Relaxed crystal structures

CrRhP (P-62m), relaxed in r2SCAN:
{"group": "P-62m", "cell": {"a": 6.203, "c": 3.641}, "sites": [["Cr", "3g", 0.5942, 0, 0.5], ["Rh", "3f", 0.2589, 0, 0], ["P", "2c", "1/3", "2/3", 0], ["P", "1b", 0, 0, 0.5]]}
